Relaxed surfaces of RhMgFeO4 (Imma)

Miller indices refer to the conventional cell with roughly a = 6.0 Å, b = 6.0 Å, c = 8.4 Å. A slab's termination, or an adsorbate's site, needn't be the most stable one. Unless it was free, the lattice is the bulk crystal's, which may come from another functional.

A (001) slab (12 Fe, 12 Mg, 48 O and 12 Rh atoms), relaxed in r2SCAN+U with the first 28 atoms held:
84
Lattice="5.9188 0 0 0 12.0149 0 0 0 25.8253" pbc="T T F"
Rh 2.959 0 11.39
O 1.565 1.502 11.373
O 4.354 1.502 11.373
Rh 2.959 3.004 11.39
O 1.565 4.506 11.407
O 4.354 4.506 11.407
Rh 2.959 6.007 11.39
O 1.565 7.509 11.373
O 4.354 7.509 11.373
Rh 2.959 9.011 11.39
O 1.565 10.513 11.407
O 4.354 10.513 11.407
Fe 0 1.502 12.531
Fe 0 7.509 12.531
O 2.959 3.08 13.432
O 2.959 5.931 13.432
O 2.959 9.087 13.432
O 2.959 11.939 13.432
Mg 1.48 4.506 13.492
Mg 4.439 4.506 13.492
Mg 1.48 10.513 13.492
Mg 4.439 10.513 13.492
O 0 3.08 13.551
O 0 5.931 13.551
O 0 9.087 13.551
O 0 11.939 13.551
Fe 2.959 1.502 14.452
Fe 2.959 7.509 14.452
Rh 0 0.004 7.289
O 1.25 1.502 7.251
O 4.669 1.502 7.251
Rh 0 2.999 7.289
O 1.34 4.506 7.266
O 4.578 4.506 7.266
Rh 0 6.012 7.289
O 1.25 7.509 7.251
O 4.669 7.509 7.251
Rh 0 9.007 7.289
O 1.34 10.513 7.266
O 4.578 10.513 7.266
Fe 2.959 4.506 8.261
Fe 2.959 10.513 8.261
O 0 0.088 9.257
Mg 1.525 1.502 9.269
Mg 4.394 1.502 9.269
O 0 2.916 9.257
O 0 6.095 9.257
Mg 1.525 7.509 9.269
Mg 4.394 7.509 9.269
O 0 8.923 9.257
O 2.959 0.061 9.355
O 2.959 2.942 9.355
O 2.959 6.069 9.355
O 2.959 8.95 9.355
Fe 0 4.506 10.276
Fe 0 10.513 10.276
Rh 5.883 0.019 15.594
O 1.392 1.466 15.579
O 4.527 1.538 15.579
Rh 0.036 2.985 15.594
O 4.604 4.506 15.568
Rh 0.036 6.026 15.594
O 1.392 7.545 15.579
O 4.527 7.473 15.579
Rh 5.883 8.993 15.594
O 1.315 10.513 15.568
O 1.446 4.506 15.656
O 4.473 10.513 15.656
Fe 3.141 4.506 16.789
Fe 2.778 10.513 16.789
Mg 1.551 1.426 17.627
Mg 4.368 1.578 17.627
Mg 4.368 7.434 17.627
Mg 1.551 7.585 17.627
O 5.891 0.178 17.674
O 0.028 2.825 17.674
O 0.028 6.186 17.674
O 5.891 8.833 17.674
O 3.045 0.049 17.779
O 2.874 2.955 17.779
O 2.874 6.056 17.779
O 3.045 8.962 17.779
Fe 0.825 4.506 17.984
Fe 5.093 10.513 17.984

A (110) slab (12 Fe, 12 Mg, 48 O and 12 Rh atoms), relaxed in r2SCAN+U:
84
Lattice="8.4065 0 0 0 8.4333 0 0 0 26.9886" pbc="T T F"
Fe 5.846 3.719 7.964
O 6.201 6.331 8.15
O 6.425 1.95 8.22
O 2.033 2.252 8.185
O 8.33 4.168 8.177
Rh 0.053 2.107 8.289
Mg 1.981 4.249 8.287
O 4.075 4.383 8.258
O 2.236 6.246 8.285
Rh 4.128 6.444 8.285
O 4.263 8.389 8.263
Mg 6.3 8.361 8.295
O 8.357 0.152 8.398
Fe 3.043 1.054 9.193
Fe 7.388 5.399 9.259
O 6.224 4.146 10.23
O 4.171 6.273 10.247
O 6.368 0.028 10.33
Mg 6.253 2.052 10.319
O 8.355 2.075 10.254
Rh 4.154 4.235 10.317
O 2.129 4.303 10.333
Mg 2.073 6.381 10.299
Rh 8.404 0.03 10.361
O 4.185 2.193 10.381
O 0.043 6.446 10.441
O 2.029 8.425 10.399
Fe 1.136 3.156 11.409
Fe 5.331 7.364 11.412
Rh 4.189 2.084 12.429
O 6.242 2.132 12.361
O 4.222 4.125 12.365
Mg 6.302 4.177 12.389
O 2.042 6.367 12.395
Mg 2.093 8.424 12.447
O 4.174 0.038 12.49
O 2.151 2.043 12.523
O 8.378 4.247 12.501
O 6.366 6.219 12.474
Rh 0.003 6.303 12.462
O 0.024 8.345 12.451
Fe 7.255 1.015 13.506
Fe 3.051 5.216 13.483
O 2.162 0.012 14.514
O 4.174 1.984 14.488
O 6.354 4.188 14.466
Mg 6.296 6.24 14.541
O 8.377 6.193 14.499
O 4.227 6.319 14.538
Rh 4.206 8.362 14.527
O 0.019 2.106 14.623
Mg 2.099 2.054 14.599
O 2.039 4.099 14.627
Rh 8.393 4.147 14.56
O 6.246 8.298 14.593
Fe 5.339 3.075 15.58
Fe 1.128 7.3 15.576
O 4.247 8.218 16.548
O 8.389 4.038 16.607
Rh 4.201 6.201 16.627
O 6.232 6.239 16.59
O 6.332 1.928 16.656
Rh 8.357 1.996 16.671
Mg 2.049 4.179 16.67
O 4.151 4.156 16.735
O 2.164 6.203 16.659
Mg 6.276 8.283 16.689
O 8.375 8.392 16.742
O 2.02 2.085 16.759
Fe 3.185 0.832 17.729
Fe 7.246 5.177 17.796
O 4.154 6.079 18.59
O 8.279 1.848 18.731
Mg 6.185 1.982 18.701
Rh 4.256 4.124 18.7
O 0.06 6.275 18.725
Mg 2.096 6.304 18.693
Rh 8.331 8.22 18.703
O 6.439 8.419 18.704
O 4.127 2.063 18.812
O 6.236 3.979 18.804
O 2.222 4.281 18.769
O 1.998 8.333 18.839
Fe 1.643 2.512 19.024

A (101) slab (6 Fe, 6 Mg, 24 O and 6 Rh atoms), relaxed in r2SCAN+U with the first 14 atoms held:
42
Lattice="5.9538 0 0 -2.923 5.1869 0 0 0 28.2017" pbc="T T F"
Mg 0.009 1.734 12.01
Fe 0.111 5.153 12.667
O 1.439 0.899 13.279
O 4.551 0.908 13.254
O 0.035 3.37 13.254
O 2.978 3.478 13.299
Rh 0 0 14.429
Mg -1.462 2.593 14.429
Rh 1.515 2.593 14.429
O 0.053 1.709 15.56
O 2.995 1.817 15.605
O -1.52 4.279 15.605
O 1.592 4.288 15.579
Fe 2.919 0.034 16.192
Mg 0.095 5.163 7.349
Fe 3.076 3.421 8.121
O 2.992 1.581 8.306
O -1.316 4.397 8.306
O 1.458 4.366 8.4
O -0.035 1.76 8.527
Mg 1.47 0.88 9.58
Rh 4.476 0.879 9.586
Rh 0.024 3.45 9.586
O 2.96 0.01 10.735
O -1.413 2.565 10.74
O -0.019 0.092 10.76
O 1.426 2.565 10.76
Fe 2.942 3.499 11.369
Mg 3.014 3.457 16.855
Fe 0.093 1.685 17.493
O 2.94 0.021 18.137
O 1.604 2.626 18.092
O 4.458 2.614 18.106
O 3.046 5.094 18.092
Rh 3.011 1.735 19.285
Rh -1.44 4.305 19.285
Mg 1.513 4.334 19.332
O 3.104 3.405 20.245
O 1.552 0.833 20.345
O 4.418 0.853 20.376
O 0.018 3.513 20.376
Fe -0.01 1.745 20.728

A (211) slab (10 Fe, 10 Mg, 40 O and 10 Rh atoms, net moment 2.8 μB), relaxed in r2SCAN+U with the first 24 atoms held:
70
Lattice="5.9538 0 0 -2.904 9.9159 0 0 0 26.9799" pbc="T T F"
Rh 3.031 4.527 11.65
O 1.592 3.182 12.215
O 4.434 3.161 12.233
O 3.066 8.042 12.269
O 0.055 8.115 12.361
Fe -2.812 9.885 12.627
Mg 3.021 1.833 12.916
Rh -1.408 6.791 12.916
Mg 1.569 6.791 12.916
Fe -0.004 3.696 13.205
O 3.083 5.467 13.471
O 1.609 0.505 13.599
O 4.451 0.484 13.616
O 0.072 5.539 13.563
Rh 0.108 9.054 14.182
O -1.331 7.709 14.747
O 3.047 2.654 14.8
O 1.511 7.688 14.765
O 0.036 2.726 14.892
Fe 3.123 4.497 15.158
Mg 1.55 1.402 15.447
Rh 4.527 1.402 15.447
Mg 0.098 6.36 15.447
Fe 3.027 8.223 15.737
O 1.552 3.785 7.049
O 0.127 8.705 7.175
O 3.07 8.856 7.414
Fe 3.134 0.573 7.786
Mg 0.249 2.627 7.833
Mg -1.286 7.564 7.932
Rh 1.621 7.638 7.867
O 4.723 1.431 8.417
Fe 2.116 4.768 8.389
O 0.278 6.196 8.474
O 3.148 6.363 8.46
O 1.489 1.265 8.588
Rh -2.845 9.873 9.102
O 1.644 8.499 9.645
O 0.109 3.548 9.665
O -1.464 8.505 9.742
O 2.94 3.616 9.826
Fe 0.047 5.385 10.165
Mg 4.517 2.294 10.315
Rh 1.537 2.247 10.386
Mg 3.069 7.198 10.387
Fe 0.043 9.077 10.684
O 0.056 0.943 10.945
O 3.033 1.009 11.007
O -1.511 5.878 11.112
O 1.636 5.889 11.055
O 3.053 0.077 16.003
O 0.039 0.142 16.067
O -1.286 5.027 16.078
O 1.545 5.028 16.129
Rh 0.112 3.682 16.73
O 1.412 2.253 17.335
O 4.661 2.32 17.278
O 0.096 7.208 17.376
O 3.135 7.232 17.398
Fe 0.065 9.077 17.764
Mg 0.034 0.913 17.941
Mg -1.383 5.888 17.897
Fe 3.008 3.03 18.018
Rh 1.617 5.938 18.02
O 0.185 4.699 18.403
O 3.106 4.8 18.615
O -1.541 9.48 18.68
O 1.569 9.707 18.679
Rh 2.907 8.309 19.2
O 1.728 6.98 19.664

A (001) slab (12 Fe, 12 Mg, 48 O and 12 Rh atoms, net moment 1.3 μB), relaxed in r2SCAN+U:
84
Lattice="6.0075 0 0 0 11.8375 0 0 0 26.9833" pbc="T T F"
Rh 0.014 5.884 7.246
Rh 2.99 5.884 7.246
O 1.502 7.171 7.231
O 4.506 7.161 7.164
O 4.506 4.502 7.273
O 1.502 4.635 7.26
Fe 4.506 3.134 8.497
Fe 4.506 8.581 8.472
O 0.088 0.027 9.235
O 2.916 0.027 9.235
O 0.075 5.91 9.22
O 2.928 5.91 9.22
O 0.119 2.93 9.348
O 2.885 2.93 9.348
Mg 1.502 4.409 9.308
Mg 1.502 7.471 9.253
O 0.132 8.931 9.344
O 2.872 8.931 9.344
Mg 1.502 10.457 9.341
Mg 1.502 1.379 9.39
Fe 4.506 11.817 10.149
Fe 4.506 5.95 10.288
O 1.502 1.587 11.439
O 4.506 1.575 11.399
Rh 0.002 2.949 11.4
Rh 3.002 2.949 11.4
O 1.502 4.367 11.375
O 4.506 4.357 11.365
O 1.502 7.476 11.355
O 4.506 7.496 11.398
Rh 0.005 8.893 11.386
Rh 2.999 8.893 11.386
O 1.502 10.261 11.411
O 4.506 10.264 11.403
Fe 1.502 5.934 12.531
Fe 1.502 11.828 12.551
O 3.088 2.967 13.428
O 5.923 2.967 13.428
O 3.081 8.88 13.426
O 5.93 8.88 13.426
Mg 4.506 1.474 13.481
Mg 4.506 4.447 13.489
O 3.089 5.918 13.534
O 5.922 5.918 13.534
Mg 4.506 7.412 13.511
Mg 4.506 10.359 13.494
O 3.086 0.007 13.552
O 5.925 0.007 13.552
Fe 1.502 2.961 14.448
Fe 1.502 8.884 14.447
O 1.502 7.287 15.543
O 1.502 1.414 15.611
O 4.506 1.406 15.593
O 1.502 4.51 15.604
O 4.506 4.519 15.591
Rh 0.002 5.927 15.583
Rh 3.001 5.927 15.583
O 4.506 7.297 15.58
O 1.502 10.476 15.552
O 4.506 10.466 15.58
Rh 0.002 11.835 15.592
Rh 3.002 11.835 15.592
Fe 4.506 2.963 16.715
Fe 4.506 8.882 16.844
O 0.137 5.96 17.614
O 2.867 5.96 17.614
Mg 1.502 7.492 17.619
Mg 1.502 10.27 17.628
O 0.136 11.802 17.625
O 2.867 11.802 17.625
Mg 1.502 1.423 17.707
Mg 1.502 4.501 17.7
O 0.099 8.881 17.718
O 2.905 8.881 17.718
O 0.083 2.963 17.773
O 2.921 2.963 17.773
Fe 4.506 0.272 18.507
Fe 4.506 5.656 18.497
Rh 0.009 2.967 19.748
Rh 2.994 2.967 19.748
O 1.502 4.225 19.745
O 1.502 1.708 19.751
O 4.506 1.672 19.828
O 4.506 4.261 19.823

A (001) slab (12 Fe, 12 Mg, 48 O and 12 Rh atoms), relaxed in r2SCAN+U:
84
Lattice="6.0075 0 0 0 11.8375 0 0 0 26.9833" pbc="T T F"
Rh 0.011 5.883 7.246
Rh 2.993 5.883 7.246
O 1.502 7.162 7.229
O 4.506 7.171 7.153
O 4.506 4.505 7.279
O 1.502 4.631 7.26
Fe 4.506 3.136 8.502
Fe 4.506 8.585 8.461
O 0.088 0.031 9.236
O 2.915 0.031 9.236
O 0.075 5.913 9.221
O 2.929 5.913 9.221
Mg 1.502 7.473 9.249
Mg 1.502 4.412 9.302
O 0.132 8.935 9.344
O 2.872 8.935 9.344
Mg 1.502 10.459 9.338
Mg 1.502 1.384 9.393
O 0.119 2.932 9.356
O 2.885 2.932 9.356
Fe 4.506 11.824 10.147
Fe 4.506 5.955 10.283
O 1.502 1.589 11.445
O 4.506 1.577 11.407
Rh 0.002 2.953 11.405
Rh 3.002 2.953 11.405
O 1.502 4.369 11.377
O 4.506 4.362 11.37
O 1.502 7.483 11.355
O 4.506 7.501 11.397
Rh 0.004 8.899 11.383
Rh 3 8.899 11.383
O 1.502 10.269 11.413
O 4.506 10.271 11.404
Fe 1.502 5.938 12.527
Fe 1.502 11.833 12.552
O 3.089 2.974 13.438
O 5.922 2.974 13.438
O 3.083 8.883 13.426
O 5.928 8.883 13.426
Mg 4.506 1.484 13.486
Mg 4.506 4.458 13.483
O 3.086 5.927 13.538
O 5.926 5.927 13.538
Mg 4.506 7.414 13.506
Mg 4.506 10.359 13.491
O 3.086 0.012 13.563
O 5.925 0.012 13.563
Fe 1.502 8.877 14.433
Fe 1.502 2.974 14.454
O 1.502 10.469 15.548
O 1.502 1.414 15.612
O 4.506 1.406 15.612
O 1.502 4.519 15.617
O 4.506 4.538 15.578
Rh 0.005 5.938 15.589
Rh 2.999 5.938 15.589
O 1.502 7.305 15.564
O 4.506 7.309 15.58
O 4.506 10.457 15.582
Rh 0.001 11.832 15.588
Rh 3.003 11.832 15.588
Fe 4.506 2.996 16.7
Fe 4.506 8.864 16.837
O 0.132 5.972 17.626
O 2.872 5.972 17.626
Mg 1.502 7.497 17.637
Mg 1.502 10.26 17.597
O 0.119 11.81 17.64
O 2.885 11.81 17.64
Mg 1.502 1.452 17.689
Mg 1.502 4.511 17.725
O 0.089 8.905 17.747
O 2.915 8.905 17.747
O 0.075 2.954 17.763
O 2.929 2.954 17.763
Fe 4.506 0.184 18.492
Fe 4.506 5.629 18.511
O 4.506 1.557 19.71
O 1.502 1.683 19.729
Rh 0.011 2.935 19.738
Rh 2.993 2.935 19.738
O 1.502 4.214 19.749
O 4.506 4.223 19.827
